Relaxed structures from a DFT study of Al(CH3)3F adsorbed on Al-terminated RuAl(100) precovered with 16.7 F per nm²

They can include metastable forms and reference structures, such as a clean host or a free molecule. Learned potentials proposed many of the starting structures, and made any amorphous part.

A slab (Al49C3F19H9Ru36), relaxed in rev-vdW-DF2 with the first 48 atoms held:
116
Lattice="10.7907 0 0 -4.1503 9.9606 0 0 0 30" pbc="T T F"
Al 0 0 6
Al 4.15 0.83 6
Al 8.3 1.66 6
Al 1.66 2.49 6
Al 5.81 3.32 6
Al -0.83 4.15 6
Al 3.32 4.98 6
Al 7.471 5.81 6
Al 0.83 6.64 6
Al 4.98 7.471 6
Al -1.66 8.3 6
Al 2.49 9.131 6
Ru 2.075 0.415 7.496
Ru 6.225 1.245 7.496
Ru -0.415 2.075 7.496
Ru 3.735 2.905 7.496
Ru 7.886 3.735 7.496
Ru 1.245 4.565 7.496
Ru 5.395 5.395 7.496
Ru -1.245 6.225 7.496
Ru 2.905 7.056 7.496
Ru 7.055 7.886 7.496
Ru 0.415 8.716 7.496
Ru 4.565 9.546 7.496
Al 0 0 8.993
Al 4.15 0.83 8.993
Al 8.3 1.66 8.993
Al 1.66 2.49 8.993
Al 5.81 3.32 8.993
Al -0.83 4.15 8.993
Al 3.32 4.98 8.993
Al 7.471 5.81 8.993
Al 0.83 6.64 8.993
Al 4.98 7.471 8.993
Al -1.66 8.3 8.993
Al 2.49 9.131 8.993
Ru 2.075 0.415 10.489
Ru 6.225 1.245 10.489
Ru -0.415 2.075 10.489
Ru 3.735 2.905 10.489
Ru 7.886 3.735 10.489
Ru 1.245 4.565 10.489
Ru 5.395 5.395 10.489
Ru -1.245 6.225 10.489
Ru 2.905 7.056 10.489
Ru 7.055 7.886 10.489
Ru 0.415 8.716 10.489
Ru 4.565 9.546 10.489
Al 4.107 0.835 11.94
Al 5.872 3.321 11.938
Al 7.487 5.767 11.911
Al -1.692 8.323 11.932
Al 8.272 1.641 12.012
Al 1.708 2.502 12.027
Al -0.795 4.161 11.966
Al 3.379 4.971 11.99
Al 0.785 6.689 11.973
Al 5.008 7.434 11.975
Al 2.405 9.179 11.994
Al 6.618 9.911 12.014
Ru 1.291 4.641 13.396
Ru -1.325 6.253 13.448
Ru 2.864 7.093 13.408
Ru 0.306 8.748 13.432
Ru 4.48 9.476 13.405
Ru 1.968 0.421 13.467
Ru 6.103 1.317 13.54
Ru -0.411 2.088 13.454
Ru 3.892 2.86 13.511
Ru 8.003 3.721 13.473
Ru 5.513 5.344 13.452
Ru 7.138 7.73 13.495
Al 3.417 5.045 14.905
Al 4.932 7.39 14.918
Al 0.694 6.839 15.118
Al 6.435 9.716 15.135
Al 8.215 1.384 15.151
Al 1.873 2.731 15.173
Al -0.554 4.266 15.152
Al 2.221 9.261 15.17
Al 6.159 3.378 15.278
Al 7.759 5.831 15.345
F -1.105 9.475 15.262
Al 4.281 1.334 15.578
F 9.733 1.054 16.108
F 4.175 6.211 16.124
F 2.007 7.714 16.122
F 0.369 2.998 16.165
F 2.732 4.085 16.237
F 0.599 5.399 16.157
F 5.529 8.406 16.244
F 7.529 0.04 16.303
F 7.564 2.61 16.285
F -1.816 4.779 16.33
F 6.463 4.924 16.262
F 2.707 1.637 16.428
F 5.076 0.047 16.474
F 5.064 2.685 16.549
F -0.411 7.514 16.484
F -3.175 9.644 16.528
F -2.864 7.112 16.697
Al -1.799 8.546 16.7
F -1.401 9.088 18.274
H 1.697 7.969 18.741
H 5.383 1.18 18.991
H 0.48 6.789 19.314
H 3.748 1.8 19.372
C 1.002 7.728 19.56
C 4.546 1.116 19.704
Al -0.277 9.217 19.881
H 1.596 7.552 20.47
H 4.906 1.477 20.681
H -2.143 7.908 21.122
H -2.458 9.669 21.204
C -1.677 8.896 21.257
H -1.228 8.928 22.262

A slab (Al49C3F19H9Ru36), relaxed in rev-vdW-DF2 with the first 48 atoms held:
116
Lattice="10.7907 0 0 -4.1503 9.9606 0 0 0 30" pbc="T T F"
Al 0 0 6
Al 4.15 0.83 6
Al 8.3 1.66 6
Al 1.66 2.49 6
Al 5.81 3.32 6
Al -0.83 4.15 6
Al 3.32 4.98 6
Al 7.471 5.81 6
Al 0.83 6.64 6
Al 4.98 7.471 6
Al -1.66 8.3 6
Al 2.49 9.131 6
Ru 2.075 0.415 7.496
Ru 6.225 1.245 7.496
Ru -0.415 2.075 7.496
Ru 3.735 2.905 7.496
Ru 7.886 3.735 7.496
Ru 1.245 4.565 7.496
Ru 5.395 5.395 7.496
Ru -1.245 6.225 7.496
Ru 2.905 7.056 7.496
Ru 7.055 7.886 7.496
Ru 0.415 8.716 7.496
Ru 4.565 9.546 7.496
Al 0 0 8.993
Al 4.15 0.83 8.993
Al 8.3 1.66 8.993
Al 1.66 2.49 8.993
Al 5.81 3.32 8.993
Al -0.83 4.15 8.993
Al 3.32 4.98 8.993
Al 7.471 5.81 8.993
Al 0.83 6.64 8.993
Al 4.98 7.471 8.993
Al -1.66 8.3 8.993
Al 2.49 9.131 8.993
Ru 2.075 0.415 10.489
Ru 6.225 1.245 10.489
Ru -0.415 2.075 10.489
Ru 3.735 2.905 10.489
Ru 7.886 3.735 10.489
Ru 1.245 4.565 10.489
Ru 5.395 5.395 10.489
Ru -1.245 6.225 10.489
Ru 2.905 7.056 10.489
Ru 7.055 7.886 10.489
Ru 0.415 8.716 10.489
Ru 4.565 9.546 10.489
Al 4.18 0.877 11.932
Al 8.239 1.596 11.943
Al -1.682 8.272 11.884
Al 1.672 2.487 12.025
Al 5.84 3.299 11.984
Al -0.801 4.262 11.955
Al 3.334 4.963 12.01
Al 7.492 5.772 11.96
Al 0.79 6.638 12.002
Al 5.043 7.456 12
Al 2.444 9.166 11.984
Al 6.619 9.947 12.046
Ru 2.166 0.334 13.303
Ru 2.907 7.116 13.391
Ru 0.334 8.747 13.388
Ru 6.163 1.255 13.546
Ru -0.665 2.264 13.466
Ru 8.005 3.655 13.467
Ru 1.247 4.541 13.497
Ru 5.468 5.34 13.454
Ru 4.527 9.511 13.483
Ru 3.801 2.868 13.572
Ru -1.366 6.378 13.597
Ru 7.178 7.808 13.576
F 0.833 1.253 14.936
Al 3.364 5.043 14.949
Al 0.85 6.681 14.926
Al 4.955 7.387 14.946
Al 2.164 9.213 15.216
F -0.99 9.575 15.213
Al 8.207 1.259 15.326
Al 6.057 3.238 15.255
Al -0.529 4.417 15.34
Al 7.601 5.567 15.289
Al 6.387 9.658 15.426
Al 1.821 2.856 15.479
Al 4.156 1.266 15.611
Al -1.972 8.057 15.826
F 4.108 6.253 16.125
F 1.792 7.695 16.146
F 7.433 2.471 16.342
F 8.819 4.566 16.346
F 6.285 4.753 16.26
F 9.681 0.989 16.385
F 0.311 3.192 16.429
F 2.695 4.206 16.414
F 0.307 5.717 16.369
F 5.491 8.328 16.38
F 3.366 9.834 16.379
F 5.116 0.071 16.479
F 2.657 1.662 16.567
F 4.965 2.606 16.56
F 7.75 6.802 16.61
F -3.041 9.336 16.565
F -0.827 7.975 17.154
H 1.606 6.528 18.762
H 2.016 8.277 18.837
H 2.095 0.106 19.138
H 3.822 0.578 19.105
H -1.558 5.561 19.082
Al -0.548 7.95 19.066
C 1.383 7.483 19.261
H 7.951 6.775 19.398
C -1.052 9.818 19.518
C -1.797 6.495 19.614
H 1.607 7.383 20.334
H -1.063 9.945 20.612
H -1.696 6.318 20.696

A slab (Al49C3F19H9Ru36), relaxed in rev-vdW-DF2 with the first 48 atoms held:
116
Lattice="10.7907 0 0 -4.1503 9.9606 0 0 0 30" pbc="T T F"
Al 0 0 6
Al 4.15 0.83 6
Al 8.3 1.66 6
Al 1.66 2.49 6
Al 5.81 3.32 6
Al -0.83 4.15 6
Al 3.32 4.98 6
Al 7.471 5.81 6
Al 0.83 6.64 6
Al 4.98 7.471 6
Al -1.66 8.3 6
Al 2.49 9.131 6
Ru 2.075 0.415 7.496
Ru 6.225 1.245 7.496
Ru -0.415 2.075 7.496
Ru 3.735 2.905 7.496
Ru 7.886 3.735 7.496
Ru 1.245 4.565 7.496
Ru 5.395 5.395 7.496
Ru -1.245 6.225 7.496
Ru 2.905 7.056 7.496
Ru 7.055 7.886 7.496
Ru 0.415 8.716 7.496
Ru 4.565 9.546 7.496
Al 0 0 8.993
Al 4.15 0.83 8.993
Al 8.3 1.66 8.993
Al 1.66 2.49 8.993
Al 5.81 3.32 8.993
Al -0.83 4.15 8.993
Al 3.32 4.98 8.993
Al 7.471 5.81 8.993
Al 0.83 6.64 8.993
Al 4.98 7.471 8.993
Al -1.66 8.3 8.993
Al 2.49 9.131 8.993
Ru 2.075 0.415 10.489
Ru 6.225 1.245 10.489
Ru -0.415 2.075 10.489
Ru 3.735 2.905 10.489
Ru 7.886 3.735 10.489
Ru 1.245 4.565 10.489
Ru 5.395 5.395 10.489
Ru -1.245 6.225 10.489
Ru 2.905 7.056 10.489
Ru 7.055 7.886 10.489
Ru 0.415 8.716 10.489
Ru 4.565 9.546 10.489
Al 4.182 0.806 11.932
Al 5.794 3.364 11.911
Al 7.41 5.81 11.938
Al -1.617 8.295 11.94
Al 8.272 1.697 11.975
Al 1.704 2.442 11.973
Al -0.889 4.16 11.99
Al 3.285 4.969 11.967
Al 0.782 6.628 12.027
Al 5.008 7.49 12.012
Al 2.512 9.18 12.013
Al -4.066 9.913 11.993
Ru 2.182 0.383 13.432
Ru -0.375 2.036 13.409
Ru 3.815 2.876 13.446
Ru 1.199 4.49 13.396
Ru 4.651 9.616 13.404
Ru 6.143 1.399 13.493
Ru 7.767 3.786 13.453
Ru 5.279 5.41 13.473
Ru -1.401 6.271 13.513
Ru 2.902 7.042 13.454
Ru 7.178 7.816 13.539
Ru 0.523 8.709 13.467
Al 8.349 1.741 14.917
Al -0.927 4.084 14.905
Al 1.791 2.296 15.113
Al 5.065 7.746 15.149
Al 2.694 9.374 15.135
Al 3.043 4.863 15.152
Al 0.617 6.396 15.176
Al -3.877 9.831 15.179
Al 5.528 3.305 15.34
Al 7.128 5.757 15.28
F -0.555 9.608 15.265
Al -1.783 7.8 15.576
F 0.486 1.418 16.129
F 9.105 2.918 16.126
F 3.546 8.074 16.105
F 7.751 0.723 16.242
F 1.894 3.729 16.161
F -0.243 5.042 16.239
F 2.121 6.13 16.167
F 6.822 4.211 16.263
F 4.311 4.353 16.323
F 5.719 6.522 16.281
F 5.747 9.091 16.299
F -0.214 7.49 16.432
F 2.904 1.614 16.471
F -2.588 9.079 16.473
F 1.514 9.445 16.531
F -2.572 6.454 16.554
Al 4.293 0.587 16.698
F 5.361 2.018 16.681
F 3.882 0.057 18.276
H 0.716 0.94 18.772
H 3.072 3.169 18.863
H -3.148 9.226 19.341
C 1.128 0.33 19.59
H 4.665 2.796 19.579
C 3.577 2.678 19.71
Al 3.043 0.777 19.908
H 0.549 0.539 20.504
H 3.302 3.237 20.62
H -0.371 8.56 21.105
H 0.913 9.802 21.222
C -0.174 9.63 21.267
H -0.523 9.895 22.276

A slab (Al49C3F19H9Ru36), relaxed in rev-vdW-DF2 with the first 48 atoms held:
116
Lattice="10.7907 0 0 -4.1503 9.9606 0 0 0 30" pbc="T T F"
Al 0 0 6
Al 4.15 0.83 6
Al 8.3 1.66 6
Al 1.66 2.49 6
Al 5.81 3.32 6
Al -0.83 4.15 6
Al 3.32 4.98 6
Al 7.471 5.81 6
Al 0.83 6.64 6
Al 4.98 7.471 6
Al -1.66 8.3 6
Al 2.49 9.131 6
Ru 2.075 0.415 7.496
Ru 6.225 1.245 7.496
Ru -0.415 2.075 7.496
Ru 3.735 2.905 7.496
Ru 7.886 3.735 7.496
Ru 1.245 4.565 7.496
Ru 5.395 5.395 7.496
Ru -1.245 6.225 7.496
Ru 2.905 7.056 7.496
Ru 7.055 7.886 7.496
Ru 0.415 8.716 7.496
Ru 4.565 9.546 7.496
Al 0 0 8.993
Al 4.15 0.83 8.993
Al 8.3 1.66 8.993
Al 1.66 2.49 8.993
Al 5.81 3.32 8.993
Al -0.83 4.15 8.993
Al 3.32 4.98 8.993
Al 7.471 5.81 8.993
Al 0.83 6.64 8.993
Al 4.98 7.471 8.993
Al -1.66 8.3 8.993
Al 2.49 9.131 8.993
Ru 2.075 0.415 10.489
Ru 6.225 1.245 10.489
Ru -0.415 2.075 10.489
Ru 3.735 2.905 10.489
Ru 7.886 3.735 10.489
Ru 1.245 4.565 10.489
Ru 5.395 5.395 10.489
Ru -1.245 6.225 10.489
Ru 2.905 7.056 10.489
Ru 7.055 7.886 10.489
Ru 0.415 8.716 10.489
Ru 4.565 9.546 10.489
Al 0.02 0.037 11.892
Al 1.614 2.568 11.932
Al 0.854 6.674 11.889
Al 2.58 9.12 11.93
Al 4.153 0.83 11.958
Al 8.319 1.627 12.016
Al 5.795 3.296 11.996
Al -0.902 4.106 11.951
Al 3.281 4.985 12.015
Al 4.965 7.387 11.954
Al 7.489 5.836 12.085
Al -1.635 8.333 12.097
Ru 2.029 0.599 13.424
Ru 6.247 1.148 13.437
Ru 3.638 2.888 13.435
Ru 0.609 8.738 13.432
Ru -0.385 2.07 13.491
Ru 7.847 3.688 13.506
Ru 1.072 4.672 13.459
Ru 5.366 5.339 13.504
Ru -1.005 6.14 13.523
Ru 2.881 7.083 13.491
Ru 6.89 8.07 13.516
Ru 4.727 9.428 13.459
Al 3.966 0.553 15.03
Al 5.644 3.072 14.958
Al 8.437 1.471 15.147
Al 3.092 5.035 15.146
Al 1.447 2.787 15.231
F -2.307 7.321 15.157
Al 2.838 9.051 15.233
Al 0.313 0.219 15.326
Al -1.19 3.979 15.326
Al 0.899 7.022 15.348
Al 4.961 7.073 15.319
Al 7.13 5.297 15.432
F 4.783 1.78 16.094
F 7.155 0.634 16.194
F 2.811 3.53 16.192
F 9.646 0.539 16.272
F 0.239 3.747 16.349
F 1.766 5.793 16.27
F 4.196 8.306 16.337
F 1.286 1.433 16.392
F 8.671 2.756 16.386
F 6.24 3.968 16.408
F -2.151 5.172 16.421
F 4.188 5.749 16.382
F 6.433 6.646 16.412
F 1.66 8.381 16.407
F -0.827 9.555 16.519
F -0.379 7.035 16.641
F -3.328 8.999 16.607
Al -1.813 8.079 16.72
F -2.141 7.614 18.341
H 5.516 8.683 18.745
H 1.364 0.783 19.018
H 5.688 6.963 19.223
C 5.861 8.004 19.54
H 2.903 0.268 19.766
C 1.805 0.226 19.861
Al -3.007 8.319 19.959
H 5.255 8.191 20.44
H 1.539 0.767 20.783
H -2.466 6.059 21.107
C -2.209 7.108 21.317
H -1.113 7.21 21.327
H -2.589 7.361 22.319

A slab (Al48F18Ru36), relaxed in rev-vdW-DF2 with the first 48 atoms held:
102
Lattice="10.7907 0 0 -4.1503 9.9606 0 0 0 30" pbc="T T F"
Al 0 0 6
Al 4.15 0.83 6
Al 8.3 1.66 6
Al 1.66 2.49 6
Al 5.81 3.32 6
Al -0.83 4.15 6
Al 3.32 4.98 6
Al 7.471 5.81 6
Al 0.83 6.64 6
Al 4.98 7.471 6
Al -1.66 8.3 6
Al 2.49 9.131 6
Ru 2.075 0.415 7.496
Ru 6.225 1.245 7.496
Ru -0.415 2.075 7.496
Ru 3.735 2.905 7.496
Ru 7.886 3.735 7.496
Ru 1.245 4.565 7.496
Ru 5.395 5.395 7.496
Ru -1.245 6.225 7.496
Ru 2.905 7.056 7.496
Ru 7.055 7.886 7.496
Ru 0.415 8.716 7.496
Ru 4.565 9.546 7.496
Al 0 0 8.993
Al 4.15 0.83 8.993
Al 8.3 1.66 8.993
Al 1.66 2.49 8.993
Al 5.81 3.32 8.993
Al -0.83 4.15 8.993
Al 3.32 4.98 8.993
Al 7.471 5.81 8.993
Al 0.83 6.64 8.993
Al 4.98 7.471 8.993
Al -1.66 8.3 8.993
Al 2.49 9.131 8.993
Ru 2.075 0.415 10.489
Ru 6.225 1.245 10.489
Ru -0.415 2.075 10.489
Ru 3.735 2.905 10.489
Ru 7.886 3.735 10.489
Ru 1.245 4.565 10.489
Ru 5.395 5.395 10.489
Ru -1.245 6.225 10.489
Ru 2.905 7.056 10.489
Ru 7.055 7.886 10.489
Ru 0.415 8.716 10.489
Ru 4.565 9.546 10.489
Al 4.202 0.9 11.914
Al 8.248 1.59 11.915
Al -0.786 4.225 11.915
Al -1.705 8.225 11.916
Al 5.846 3.3 11.992
Al 3.324 4.986 12.001
Al 7.503 5.786 11.992
Al 0.797 6.666 11.992
Al 4.976 7.464 12
Al 2.455 9.151 11.992
Al 0.007 0.01 12.053
Al 1.654 2.481 12.053
Ru 8.029 3.639 13.45
Ru 5.46 5.352 13.441
Ru 2.841 7.098 13.441
Ru 0.272 8.812 13.449
Ru 2.365 0.222 13.486
Ru 6.224 1.245 13.525
Ru -0.704 2.268 13.487
Ru 3.76 2.908 13.503
Ru 1.239 4.59 13.503
Ru -1.244 6.224 13.526
Ru 7.06 7.862 13.503
Ru 4.54 9.541 13.502
F 0.831 1.245 14.888
Al 3.363 5.044 14.956
Al 4.938 7.406 14.956
Al 6.116 3.244 15.215
Al 7.662 5.557 15.217
Al 0.639 6.895 15.216
Al 2.184 9.208 15.213
Al 8.226 1.241 15.384
Al 4.225 1.25 15.389
Al 1.866 2.799 15.431
Al -0.472 4.381 15.386
Al -2.019 8.069 15.384
Al 6.436 9.652 15.432
F 4.15 6.225 16.13
F 6.34 4.766 16.215
F 1.961 7.685 16.213
F 9.716 0.945 16.421
F 2.735 1.546 16.423
F 7.48 2.499 16.354
F 4.995 2.564 16.443
F 0.375 3.119 16.423
F 2.751 4.127 16.392
F 8.87 4.583 16.357
F 0.444 5.597 16.443
F 7.856 6.854 16.443
F -0.569 7.868 16.354
F 5.549 8.325 16.391
F -2.864 9.332 16.422
F 3.307 9.888 16.44
F 0.821 9.952 16.357
